Relaxed structures from a DFT study of a neutral In atom on Si's site in clean Si(001)-2×1, strained by −1.5% in its plane

They can include metastable forms and reference structures, such as a clean host or a free molecule. Learned potentials proposed many of the starting structures, and made any amorphous part.

A slab (H32InSi223, net moment 1 μB), relaxed in r2SCAN+rVV10 with the first 64 atoms held:
256
Lattice="15.1441 0 0 0 15.1441 0 0 0 32.5" pbc="T T F"
H 1.122 1.893 6
H 2.664 1.893 6
H 4.908 1.893 6
H 6.45 1.893 6
H 8.694 1.893 6
H 10.236 1.893 6
H 12.48 1.893 6
H 14.022 1.893 6
H 1.122 5.679 6
H 2.664 5.679 6
H 4.908 5.679 6
H 6.45 5.679 6
H 8.694 5.679 6
H 10.236 5.679 6
H 12.48 5.679 6
H 14.022 5.679 6
H 1.122 9.465 6
H 2.664 9.465 6
H 4.908 9.465 6
H 6.45 9.465 6
H 8.694 9.465 6
H 10.236 9.465 6
H 12.48 9.465 6
H 14.022 9.465 6
H 1.122 13.251 6
H 2.664 13.251 6
H 4.908 13.251 6
H 6.45 13.251 6
H 8.694 13.251 6
H 10.236 13.251 6
H 12.48 13.251 6
H 14.022 13.251 6
Si 0 1.893 6.98
Si 3.786 1.893 6.98
Si 7.572 1.893 6.98
Si 11.358 1.893 6.98
Si 0 5.679 6.98
Si 3.786 5.679 6.98
Si 7.572 5.679 6.98
Si 11.358 5.679 6.98
Si 0 9.465 6.98
Si 3.786 9.465 6.98
Si 7.572 9.465 6.98
Si 11.358 9.465 6.98
Si 0 13.251 6.98
Si 3.786 13.251 6.98
Si 7.572 13.251 6.98
Si 11.358 13.251 6.98
Si 0 0 8.354
Si 3.786 0 8.354
Si 7.572 0 8.354
Si 11.358 0 8.354
Si 0 3.786 8.354
Si 3.786 3.786 8.354
Si 7.572 3.786 8.354
Si 11.358 3.786 8.354
Si 0 7.572 8.354
Si 3.786 7.572 8.354
Si 7.572 7.572 8.354
Si 11.358 7.572 8.354
Si 0 11.358 8.354
Si 3.786 11.358 8.354
Si 7.572 11.358 8.354
Si 11.358 11.358 8.354
Si 5.679 0 9.73
Si 9.465 0 9.723
Si 13.25 0.001 9.729
Si 1.893 3.787 9.723
Si 5.68 3.787 9.73
Si 9.465 3.786 9.722
Si 13.251 3.787 9.73
Si 1.893 7.571 9.722
Si 5.679 7.572 9.729
Si 9.465 7.572 9.722
Si 13.25 7.572 9.729
Si 1.894 11.358 9.722
Si 5.68 11.359 9.729
Si 9.465 11.358 9.722
Si 13.251 11.359 9.729
Si 1.892 15.141 9.725
Si 1.894 1.893 11.093
Si 5.681 1.894 11.106
Si 9.465 1.893 11.092
Si 13.25 1.894 11.106
Si 1.893 5.679 11.096
Si 5.68 5.68 11.106
Si 9.464 5.68 11.093
Si 13.25 5.681 11.106
Si 1.895 9.465 11.091
Si 5.681 9.465 11.104
Si 9.465 9.465 11.091
Si 13.249 9.465 11.105
Si 1.893 13.247 11.098
Si 5.681 13.251 11.106
Si 9.464 13.25 11.092
Si 13.248 13.252 11.105
Si 0.007 1.894 12.472
Si 3.78 1.895 12.472
Si 7.581 1.894 12.474
Si 11.349 1.893 12.474
Si 0.005 5.681 12.475
Si 3.781 5.682 12.475
Si 7.58 5.68 12.475
Si 11.349 5.681 12.474
Si 0.008 9.465 12.467
Si 3.781 9.465 12.47
Si 7.581 9.464 12.472
Si 11.348 9.464 12.473
Si 0.002 13.246 12.475
Si 7.58 13.249 12.476
Si 11.347 13.249 12.473
Si 3.783 13.251 12.476
Si 0.021 -0.001 13.842
Si 3.784 0.004 13.848
Si 7.591 0 13.847
Si 11.348 -0.002 13.846
Si 0.004 3.787 13.848
Si 3.773 3.788 13.847
Si 7.581 3.787 13.849
Si 11.338 3.788 13.847
Si 0.015 7.578 13.846
Si 3.781 7.577 13.848
Si 7.59 7.574 13.849
Si 11.346 7.573 13.85
Si 15.141 11.35 13.849
Si 3.777 11.354 13.847
Si 7.582 11.354 13.849
Si 11.336 11.355 13.848
Si 1.902 0.008 15.243
Si 5.69 0.004 15.199
Si 9.47 0 15.249
Si 1.889 3.796 15.24
Si 5.677 3.789 15.2
Si 13.24 3.783 15.198
Si 1.898 7.585 15.242
Si 5.687 7.576 15.2
Si 13.254 7.573 15.195
Si 5.681 11.348 15.203
Si 13.232 11.334 15.204
Si 1.887 11.368 15.23
Si 13.259 15.132 15.186
Si 9.46 3.788 15.251
Si 9.468 7.572 15.254
Si 9.458 11.35 15.253
Si 13.249 1.878 16.548
Si 13.26 13.236 16.547
Si 1.898 1.905 16.624
Si 5.691 1.898 16.567
Si 9.467 1.894 16.635
Si 1.894 5.692 16.621
Si 5.681 5.684 16.563
Si 9.461 5.68 16.639
Si 13.249 5.682 16.556
Si 13.214 9.445 16.589
Si 1.885 9.487 16.618
Si 5.69 9.459 16.58
Si 9.458 9.46 16.649
Si 5.684 13.249 16.555
Si 9.466 13.247 16.629
Si 1.903 13.255 16.619
Si 3.827 1.92 17.965
Si 7.546 1.905 17.986
Si 11.4 1.867 17.965
Si 15.106 1.896 17.952
Si 3.819 5.708 17.963
Si 7.533 5.685 17.982
Si 11.396 5.678 17.97
Si 15.11 5.689 17.958
Si 7.545 9.447 18.009
Si 11.357 9.416 18.03
Si 3.811 9.504 17.957
Si 15.098 9.482 17.954
Si 7.536 13.247 17.967
Si 11.406 13.22 17.951
Si 15.12 13.248 17.953
Si 3.828 13.266 17.964
Si 3.825 0.022 19.326
Si 3.879 3.82 19.336
Si 11.472 3.774 19.315
Si 15.117 3.79 19.322
Si 3.791 7.618 19.319
Si 15.047 7.592 19.317
Si 15.116 11.366 19.34
Si 7.496 15.139 19.339
Si 11.402 15.102 19.326
Si 15.082 15.143 19.317
Si 7.559 3.802 19.367
Si 7.489 7.548 19.399
Si 11.309 7.505 19.431
Si 11.435 11.346 19.354
Si 3.878 11.386 19.352
Si 7.543 11.362 19.356
Si 1.876 0.013 20.588
Si 9.55 3.731 20.583
Si 1.921 3.791 20.582
Si 1.84 7.601 20.583
Si 9.492 11.298 20.62
Si 1.926 11.366 20.602
Si 9.45 15.036 20.584
Si 5.648 0.038 20.812
Si 5.711 3.844 20.831
Si 13.296 3.802 20.814
Si 9.364 7.374 20.779
Si 5.6 7.635 20.812
Si 13.217 7.591 20.806
Si 5.72 11.398 20.848
Si 13.287 11.371 20.825
Si 13.244 15.129 20.789
Si 9.486 1.807 21.858
Si 1.914 1.904 21.945
Si 1.823 5.695 21.902
Si 9.467 9.384 21.95
Si 1.901 13.266 21.938
Si 1.897 9.476 21.964
Si 9.46 13.18 22.011
Si 5.684 1.94 22.211
Si 13.313 1.881 22.18
Si 9.462 5.403 22.195
Si 13.298 5.713 22.217
Si 5.567 5.763 22.204
Si 13.258 9.476 22.227
Si 5.689 13.312 22.248
Si 13.262 13.267 22.238
Si 5.694 9.509 22.266
Si 11.312 1.911 23.386
Si 7.728 1.964 23.365
Si 3.588 5.612 23.425
Si 0.122 1.781 23.495
Si 3.707 2.053 23.505
Si 11.379 5.695 23.549
Si 0.1 5.812 23.501
Si 0.096 9.363 23.511
Si 3.695 9.618 23.529
Si 7.729 9.583 23.493
Si 11.265 9.591 23.476
Si 11.284 13.142 23.536
Si 3.685 13.188 23.493
Si 0.116 13.377 23.493
Si 7.637 13.574 23.581
Si 8.436 4.059 24.116
In 7.217 6.245 24.121
Si 2.802 0.052 24.241
Si 0.988 3.799 24.228
Si 2.764 7.62 24.236
Si 0.993 11.369 24.244
Si 8.607 11.604 24.187
Si 10.345 15.138 24.231
Si 10.35 7.65 24.308
Si 10.688 3.775 24.641
Si 0.591 0.01 25.003
Si 8.148 0.255 24.984
Si 3.198 3.849 24.971
Si 0.561 7.588 25.011
Si 3.203 11.409 24.999
Si 10.795 11.361 25.015
Si 8.323 8.167 25.34

A slab (H32InSi223, net moment 1 μB), relaxed in r2SCAN+rVV10 with the first 64 atoms held:
256
Lattice="15.1441 0 0 0 15.1441 0 0 0 32.5" pbc="T T F"
H 1.122 1.893 6
H 2.664 1.893 6
H 4.908 1.893 6
H 6.45 1.893 6
H 8.694 1.893 6
H 10.236 1.893 6
H 12.48 1.893 6
H 14.022 1.893 6
H 1.122 5.679 6
H 2.664 5.679 6
H 4.908 5.679 6
H 6.45 5.679 6
H 8.694 5.679 6
H 10.236 5.679 6
H 12.48 5.679 6
H 14.022 5.679 6
H 1.122 9.465 6
H 2.664 9.465 6
H 4.908 9.465 6
H 6.45 9.465 6
H 8.694 9.465 6
H 10.236 9.465 6
H 12.48 9.465 6
H 14.022 9.465 6
H 1.122 13.251 6
H 2.664 13.251 6
H 4.908 13.251 6
H 6.45 13.251 6
H 8.694 13.251 6
H 10.236 13.251 6
H 12.48 13.251 6
H 14.022 13.251 6
Si 0 1.893 6.98
Si 3.786 1.893 6.98
Si 7.572 1.893 6.98
Si 11.358 1.893 6.98
Si 0 5.679 6.98
Si 3.786 5.679 6.98
Si 7.572 5.679 6.98
Si 11.358 5.679 6.98
Si 0 9.465 6.98
Si 3.786 9.465 6.98
Si 7.572 9.465 6.98
Si 11.358 9.465 6.98
Si 0 13.251 6.98
Si 3.786 13.251 6.98
Si 7.572 13.251 6.98
Si 11.358 13.251 6.98
Si 0 0 8.354
Si 3.786 0 8.354
Si 7.572 0 8.354
Si 11.358 0 8.354
Si 0 3.786 8.354
Si 3.786 3.786 8.354
Si 7.572 3.786 8.354
Si 11.358 3.786 8.354
Si 0 7.572 8.354
Si 3.786 7.572 8.354
Si 7.572 7.572 8.354
Si 11.358 7.572 8.354
Si 0 11.358 8.354
Si 3.786 11.358 8.354
Si 7.572 11.358 8.354
Si 11.358 11.358 8.354
Si 1.893 -0.001 9.723
Si 5.679 0 9.729
Si 9.465 -0.001 9.723
Si 13.251 0.001 9.728
Si 1.893 3.786 9.723
Si 5.679 3.786 9.729
Si 9.465 3.786 9.723
Si 13.251 3.786 9.73
Si 1.893 7.572 9.723
Si 5.679 7.572 9.729
Si 9.465 7.572 9.723
Si 13.251 7.572 9.73
Si 1.893 11.359 9.723
Si 5.679 11.358 9.729
Si 9.465 11.359 9.723
Si 13.251 11.357 9.728
Si 1.893 1.893 11.093
Si 5.679 1.893 11.105
Si 9.466 1.893 11.093
Si 13.251 1.893 11.106
Si 1.892 5.679 11.094
Si 5.679 5.679 11.106
Si 9.466 5.679 11.094
Si 13.251 5.679 11.105
Si 1.892 9.466 11.093
Si 5.679 9.465 11.105
Si 9.465 9.465 11.093
Si 13.251 9.465 11.106
Si 1.892 13.252 11.096
Si 5.679 13.251 11.106
Si 9.466 13.251 11.096
Si 13.251 13.251 11.101
Si 0.008 1.893 12.473
Si 3.779 1.893 12.472
Si 7.579 1.892 12.472
Si 11.351 1.893 12.474
Si 0.007 5.679 12.474
Si 3.778 5.68 12.473
Si 7.58 5.679 12.473
Si 11.352 5.679 12.474
Si 0.007 9.465 12.474
Si 3.779 9.466 12.472
Si 7.579 9.465 12.472
Si 11.35 9.466 12.473
Si 0.003 13.252 12.472
Si 3.78 13.252 12.475
Si 7.578 13.251 12.475
Si 11.355 13.251 12.472
Si 0.005 -0.001 13.847
Si 3.772 0.002 13.849
Si 7.579 0.001 13.849
Si 11.346 -0.001 13.847
Si 0.014 3.785 13.847
Si 3.777 3.786 13.847
Si 7.589 3.784 13.847
Si 11.352 3.786 13.848
Si 0.007 7.572 13.848
Si 3.769 7.574 13.847
Si 7.581 7.573 13.847
Si 11.344 7.573 13.847
Si 0.012 11.36 13.847
Si 3.779 11.358 13.849
Si 7.587 11.356 13.85
Si 11.353 11.359 13.847
Si 5.675 0.003 15.202
Si 13.247 0.008 15.204
Si 1.896 3.786 15.245
Si 5.684 3.784 15.195
Si 9.471 3.785 15.245
Si 13.256 3.786 15.201
Si 1.887 7.574 15.245
Si 5.674 7.574 15.195
Si 9.462 7.573 15.245
Si 13.246 7.572 15.201
Si 1.896 11.364 15.241
Si 5.683 11.356 15.202
Si 9.471 11.363 15.242
Si 13.256 11.351 15.204
Si 1.887 15.14 15.242
Si 9.463 15.138 15.241
Si 1.884 1.888 16.623
Si 5.679 1.898 16.572
Si 9.475 1.886 16.623
Si 13.25 1.901 16.576
Si 1.892 5.679 16.628
Si 5.679 5.679 16.558
Si 9.467 5.679 16.628
Si 13.251 5.679 16.564
Si 1.884 9.473 16.623
Si 5.679 9.46 16.572
Si 9.475 9.471 16.623
Si 13.253 9.458 16.576
Si 1.902 13.252 16.634
Si 5.679 13.251 16.567
Si 9.456 13.251 16.634
Si 13.251 13.251 16.555
Si 3.806 1.883 17.962
Si 7.553 1.887 17.961
Si 11.388 1.9 17.984
Si 15.112 1.903 17.982
Si 3.822 5.678 17.963
Si 7.537 5.681 17.963
Si 11.392 5.677 17.971
Si 15.11 5.681 17.971
Si 3.805 9.472 17.961
Si 7.552 9.475 17.962
Si 11.39 9.456 17.982
Si 15.115 9.459 17.984
Si 15.112 13.249 17.959
Si 3.83 13.252 17.984
Si 7.528 13.25 17.984
Si 11.391 13.254 17.959
Si 3.797 3.779 19.335
Si 7.516 3.781 19.335
Si 3.843 7.577 19.335
Si 7.561 7.58 19.335
Si 11.389 11.366 19.332
Si 15.073 11.364 19.342
Si 11.43 15.138 19.342
Si 15.114 15.137 19.332
Si 3.868 0.005 19.364
Si 7.532 0.007 19.359
Si 11.374 3.798 19.361
Si 15.074 3.801 19.359
Si 11.428 7.557 19.359
Si 15.128 7.56 19.361
Si 3.826 11.352 19.359
Si 7.49 11.353 19.364
Si 9.488 0.005 20.612
Si 1.869 3.809 20.64
Si 9.43 3.826 20.65
Si 1.928 7.532 20.65
Si 9.49 7.55 20.64
Si 1.871 11.353 20.612
Si 9.446 11.368 20.606
Si 1.912 15.134 20.606
Si 5.653 3.717 20.739
Si 5.705 7.644 20.739
Si 13.219 3.792 20.824
Si 13.283 7.566 20.824
Si 13.221 11.372 20.806
Si 13.282 15.13 20.806
Si 5.709 0.014 20.857
Si 5.649 11.345 20.858
Si 1.884 1.888 21.938
Si 9.475 9.47 21.94
Si 9.465 1.904 21.953
Si 1.893 9.454 21.952
Si 1.894 13.246 21.969
Si 9.464 13.256 21.968
Si 1.88 5.664 22.07
Si 9.478 5.694 22.069
Si 13.252 1.877 22.2
Si 13.251 5.679 22.248
Si 13.25 9.482 22.2
Si 13.251 13.251 22.239
Si 5.68 1.924 22.292
Si 5.679 9.435 22.293
Si 5.679 13.252 22.271
In 5.679 5.678 22.451
Si 11.274 1.8 23.465
Si 3.638 1.875 23.505
Si 0.081 1.971 23.475
Si 7.707 1.995 23.536
Si 3.65 9.366 23.536
Si 11.277 9.387 23.476
Si 7.72 9.487 23.507
Si 0.084 9.557 23.464
Si 0.093 13.113 23.517
Si 7.674 13.095 23.531
Si 3.685 13.41 23.533
Si 11.265 13.388 23.516
Si 0.042 5.527 23.555
Si 11.316 5.83 23.554
Si 7.816 5.495 23.783
Si 3.543 5.869 23.785
Si 2.778 11.399 24.239
Si 10.375 11.379 24.244
Si 0.983 15.123 24.244
Si 8.58 15.106 24.238
Si 10.466 3.801 24.301
Si 0.892 7.557 24.301
Si 2.655 3.833 24.355
Si 8.704 7.53 24.357
Si 10.789 0.036 24.991
Si 3.19 0.065 25.001
Si 0.432 3.715 25.041
Si 10.927 7.643 25.041
Si 0.569 11.321 24.992
Si 8.168 11.297 25.002
Si 8.315 3.658 25.162
Si 3.043 7.704 25.164

A slab (H32InSi223, net moment 1 μB), relaxed in r2SCAN+rVV10 with the first 64 atoms held:
256
Lattice="15.1441 0 0 0 15.1441 0 0 0 32.5" pbc="T T F"
H 1.122 1.893 6
H 2.664 1.893 6
H 4.908 1.893 6
H 6.45 1.893 6
H 8.694 1.893 6
H 10.236 1.893 6
H 12.48 1.893 6
H 14.022 1.893 6
H 1.122 5.679 6
H 2.664 5.679 6
H 4.908 5.679 6
H 6.45 5.679 6
H 8.694 5.679 6
H 10.236 5.679 6
H 12.48 5.679 6
H 14.022 5.679 6
H 1.122 9.465 6
H 2.664 9.465 6
H 4.908 9.465 6
H 6.45 9.465 6
H 8.694 9.465 6
H 10.236 9.465 6
H 12.48 9.465 6
H 14.022 9.465 6
H 1.122 13.251 6
H 2.664 13.251 6
H 4.908 13.251 6
H 6.45 13.251 6
H 8.694 13.251 6
H 10.236 13.251 6
H 12.48 13.251 6
H 14.022 13.251 6
Si 0 1.893 6.98
Si 3.786 1.893 6.98
Si 7.572 1.893 6.98
Si 11.358 1.893 6.98
Si 0 5.679 6.98
Si 3.786 5.679 6.98
Si 7.572 5.679 6.98
Si 11.358 5.679 6.98
Si 0 9.465 6.98
Si 3.786 9.465 6.98
Si 7.572 9.465 6.98
Si 11.358 9.465 6.98
Si 0 13.251 6.98
Si 3.786 13.251 6.98
Si 7.572 13.251 6.98
Si 11.358 13.251 6.98
Si 0 0 8.354
Si 3.786 0 8.354
Si 7.572 0 8.354
Si 11.358 0 8.354
Si 0 3.786 8.354
Si 3.786 3.786 8.354
Si 7.572 3.786 8.354
Si 11.358 3.786 8.354
Si 0 7.572 8.354
Si 3.786 7.572 8.354
Si 7.572 7.572 8.354
Si 11.358 7.572 8.354
Si 0 11.358 8.354
Si 3.786 11.358 8.354
Si 7.572 11.358 8.354
Si 11.358 11.358 8.354
Si 1.893 -0.001 9.723
Si 5.679 0 9.729
Si 9.465 -0.001 9.723
Si 13.251 0.001 9.728
Si 1.893 3.786 9.723
Si 5.679 3.786 9.729
Si 9.465 3.786 9.723
Si 13.251 3.786 9.73
Si 1.893 7.572 9.723
Si 5.679 7.572 9.729
Si 9.465 7.572 9.723
Si 13.251 7.572 9.73
Si 1.893 11.359 9.723
Si 5.679 11.358 9.729
Si 9.465 11.359 9.723
Si 13.251 11.357 9.728
Si 1.892 1.893 11.093
Si 5.679 1.893 11.105
Si 9.466 1.893 11.093
Si 13.251 1.893 11.106
Si 1.892 5.679 11.094
Si 5.679 5.679 11.106
Si 9.466 5.679 11.094
Si 13.251 5.679 11.105
Si 1.893 9.466 11.093
Si 5.679 9.465 11.105
Si 9.466 9.465 11.093
Si 13.251 9.465 11.106
Si 1.892 13.251 11.096
Si 5.679 13.251 11.105
Si 9.466 13.251 11.096
Si 13.251 13.251 11.101
Si 0.008 1.893 12.474
Si 3.779 1.893 12.472
Si 7.579 1.892 12.472
Si 11.35 1.893 12.474
Si 0.006 5.679 12.474
Si 3.779 5.68 12.473
Si 7.58 5.679 12.473
Si 11.352 5.679 12.474
Si 0.008 9.466 12.474
Si 3.779 9.466 12.472
Si 7.579 9.465 12.472
Si 11.35 9.466 12.474
Si 0.003 13.251 12.472
Si 3.78 13.251 12.475
Si 7.578 13.251 12.475
Si 11.355 13.251 12.472
Si 0.013 -0.001 13.848
Si 3.779 0.002 13.849
Si 7.587 0.001 13.849
Si 11.354 -0.001 13.847
Si 0.007 3.786 13.848
Si 3.769 3.786 13.847
Si 7.582 3.785 13.847
Si 11.344 3.786 13.847
Si 0.014 7.573 13.847
Si 3.777 7.574 13.847
Si 7.589 7.573 13.847
Si 11.351 7.572 13.848
Si 0.004 11.36 13.847
Si 3.771 11.357 13.85
Si 7.579 11.357 13.849
Si 11.345 11.36 13.847
Si 5.683 0.002 15.202
Si 13.256 0.007 15.204
Si 1.888 3.787 15.245
Si 5.675 3.785 15.195
Si 9.462 3.784 15.244
Si 13.246 3.786 15.201
Si 1.896 7.575 15.244
Si 5.683 7.573 15.194
Si 9.471 7.572 15.245
Si 13.256 7.572 15.201
Si 1.886 11.366 15.241
Si 5.675 11.356 15.202
Si 9.462 11.362 15.242
Si 13.246 11.351 15.204
Si 1.896 15.141 15.242
Si 9.472 15.137 15.241
Si 1.885 1.889 16.624
Si 5.679 1.898 16.571
Si 9.476 1.885 16.622
Si 13.254 1.901 16.575
Si 1.891 5.681 16.628
Si 5.679 5.679 16.559
Si 9.467 5.677 16.628
Si 13.251 5.679 16.565
Si 1.882 9.474 16.622
Si 5.679 9.46 16.571
Si 9.473 9.47 16.624
Si 13.248 9.458 16.575
Si 9.456 13.249 16.634
Si 1.902 13.253 16.634
Si 5.679 13.251 16.569
Si 13.251 13.251 16.556
Si 3.808 1.891 17.963
Si 7.554 1.879 17.958
Si 11.392 1.899 17.981
Si 15.116 1.903 17.984
Si 3.821 5.684 17.964
Si 7.537 5.675 17.964
Si 11.392 5.678 17.972
Si 15.11 5.681 17.972
Si 3.805 9.479 17.959
Si 7.551 9.467 17.963
Si 11.386 9.455 17.984
Si 15.11 9.459 17.981
Si 7.529 13.249 17.985
Si 11.391 13.245 17.959
Si 3.83 13.254 17.985
Si 15.112 13.258 17.96
Si 3.844 3.786 19.338
Si 7.563 3.773 19.333
Si 3.795 7.586 19.333
Si 7.515 7.572 19.338
Si 11.429 11.36 19.342
Si 15.112 11.368 19.332
Si 11.39 15.134 19.332
Si 15.074 15.142 19.342
Si 3.826 0.011 19.359
Si 7.491 0.003 19.364
Si 11.43 3.797 19.359
Si 15.129 3.8 19.362
Si 11.373 7.558 19.362
Si 15.073 7.562 19.359
Si 7.532 11.348 19.36
Si 3.867 11.355 19.364
Si 1.872 0.011 20.613
Si 9.491 3.802 20.639
Si 1.867 7.556 20.64
Si 9.486 11.347 20.612
Si 1.911 11.371 20.605
Si 9.447 15.13 20.605
Si 5.71 3.718 20.739
Si 1.929 3.829 20.651
Si 9.43 7.528 20.651
Si 5.648 7.644 20.739
Si 13.284 3.792 20.824
Si 13.218 7.567 20.825
Si 13.281 11.373 20.806
Si 13.221 15.13 20.806
Si 5.651 0.015 20.857
Si 5.707 11.344 20.858
Si 9.476 1.882 21.941
Si 1.882 9.476 21.942
Si 1.894 1.909 21.956
Si 9.464 9.449 21.955
Si 9.465 13.241 21.966
Si 1.893 13.26 21.965
Si 1.878 5.7 22.066
Si 9.479 5.658 22.067
Si 13.251 1.876 22.202
Si 13.251 5.679 22.247
Si 13.251 9.483 22.202
Si 13.251 13.251 22.239
Si 5.681 1.925 22.294
Si 5.677 9.434 22.295
Si 5.679 13.252 22.271
In 5.679 5.678 22.452
Si 0.085 1.799 23.468
Si 7.722 1.861 23.509
Si 3.655 2.009 23.539
Si 11.28 1.972 23.478
Si 0.078 9.386 23.479
Si 7.704 9.353 23.538
Si 3.637 9.501 23.512
Si 11.273 9.559 23.467
Si 3.682 13.108 23.528
Si 11.264 13.116 23.514
Si 0.095 13.386 23.513
Si 7.675 13.398 23.529
Si 11.316 5.528 23.553
Si 0.042 5.83 23.553
Si 3.539 5.516 23.778
Si 7.818 5.847 23.78
Si 0.983 11.377 24.245
Si 8.579 11.386 24.239
Si 2.779 15.12 24.239
Si 10.375 15.125 24.245
Si 0.893 3.8 24.302
Si 10.466 7.558 24.301
Si 8.71 3.816 24.359
Si 2.648 7.547 24.361
Si 0.571 0.033 24.991
Si 8.168 0.05 25.004
Si 10.934 3.716 25.044
Si 0.423 7.642 25.043
Si 3.19 11.312 25.005
Si 10.788 11.324 24.992
Si 3.047 3.676 25.158
Si 8.312 7.687 25.159
